Relaxed point defects in W5Re2C7 (P-6m2)

Each is one defect in a periodic cell, named by the atoms that it adds and removes. Nearby atoms may have rearranged, and its site needn't be the most stable one. Unless it was free, the lattice is the bulk crystal's, which may come from another functional.

One C vacancy (C62Re18W45), relaxed in r2SCAN:
125
Lattice="-8.6969 0 0 4.3484 -7.5317 0 0 0 19.7967" pbc="T T T"
W 0 -5.021 -0.002
W 2.899 -5.021 -0.002
W -4.348 -2.511 0
W -1.449 -2.511 0
W 1.449 -2.51 -0.002
W -2.899 0 0
C -4.347 -5.859 1.417
C -1.451 -5.859 1.417
C 1.449 -5.859 1.424
C -5.797 -3.347 1.424
C -2.899 -3.348 1.424
C -0.001 -3.347 1.424
C -7.247 -0.836 1.417
C -4.349 -0.836 1.424
C -1.449 -0.836 1.424
W 1.449 -7.527 2.849
W -2.899 -5.022 2.838
W 0 -5.021 2.845
W 2.899 -5.021 2.845
W -4.353 -2.513 2.849
W -1.445 -2.513 2.849
W 1.449 -2.511 2.845
W -5.798 0 2.838
W 0 0 2.838
C -4.342 -5.861 4.256
C -1.456 -5.861 4.256
C 1.449 -5.858 4.252
C -2.899 -3.361 4.271
C -5.798 -3.347 4.252
C 0 -3.347 4.252
C -7.247 -0.83 4.256
C -4.36 -0.83 4.271
C -1.438 -0.83 4.271
Re -2.899 -4.999 5.629
Re -5.779 -0.011 5.629
Re -0.019 -0.011 5.629
Re 1.449 -7.517 5.666
Re -5.788 -5.027 5.662
Re -0.01 -5.027 5.662
Re -7.247 -2.499 5.662
Re -4.362 -2.518 5.666
Re -1.436 -2.518 5.666
C -0.031 -6.695 7.075
C 2.93 -6.695 7.075
C -4.333 -4.211 7.075
C -1.465 -4.211 7.075
C 1.449 -4.184 7.071
C -2.899 -1.674 7.073
C -5.813 -1.647 7.075
C 0.015 -1.647 7.075
W -4.343 -7.528 8.493
W -1.455 -7.528 8.493
W -5.794 -5.023 8.476
W -2.899 -5.028 8.493
W -0.004 -5.023 8.476
W -7.247 -2.506 8.476
W -4.349 -2.511 8.468
W -1.449 -2.511 8.468
W -2.899 0 8.468
C -2.899 -6.695 9.892
C 0 -6.701 9.895
C 2.899 -6.701 9.895
C -4.343 -4.182 9.895
C -1.455 -4.182 9.895
C 1.449 -4.184 9.9
C -5.793 -1.67 9.895
C -2.899 -1.674 9.896
C -0.005 -1.67 9.895
W -4.346 -7.531 11.327
W -1.452 -7.531 11.327
W -2.899 -5.024 11.327
W 0 -5.021 11.327
W 2.899 -5.021 11.327
W -4.348 -2.51 11.322
W -1.45 -2.51 11.322
W 1.449 -2.51 11.327
W -2.899 -0.001 11.322
C -2.899 -6.695 12.727
C 0 -6.695 12.722
C 2.899 -6.695 12.722
C -4.348 -4.184 12.722
C -1.45 -4.184 12.722
C 1.449 -4.184 12.723
C -5.798 -1.673 12.722
C -2.899 -1.674 12.722
C 0 -1.673 12.722
Re 1.449 -7.53 14.136
Re -2.899 -5.019 14.139
Re 0.001 -5.021 14.139
Re 2.898 -5.021 14.139
Re -4.35 -2.512 14.136
Re -1.448 -2.512 14.136
Re 1.449 -2.511 14.139
Re -5.796 -0.001 14.139
Re -0.002 -0.001 14.139
C -4.349 -5.858 15.548
C -1.449 -5.858 15.548
C 1.449 -5.859 15.548
C -5.797 -3.347 15.548
C -2.899 -3.347 15.55
C -0.001 -3.347 15.548
C -7.247 -0.837 15.548
C -4.348 -0.837 15.55
C -1.45 -0.837 15.55
W -2.899 -5.021 16.95
W -4.348 -2.511 16.95
W -1.45 -2.511 16.95
W -5.798 0 16.95
W -2.899 0 16.95
W 0 0 16.95
W 0 -5.021 16.95
W 2.899 -5.021 16.95
W 1.449 -2.51 16.95
C -4.349 -5.858 18.375
C -1.449 -5.858 18.375
C 1.449 -5.859 18.377
C -5.797 -3.347 18.377
C -2.899 -3.347 18.377
C -0.001 -3.347 18.377
C -7.247 -0.837 18.375
C -4.348 -0.837 18.377
C -1.45 -0.837 18.377
W -2.899 -5.02 19.792
W -5.797 0 19.792
W -0.001 0 19.792
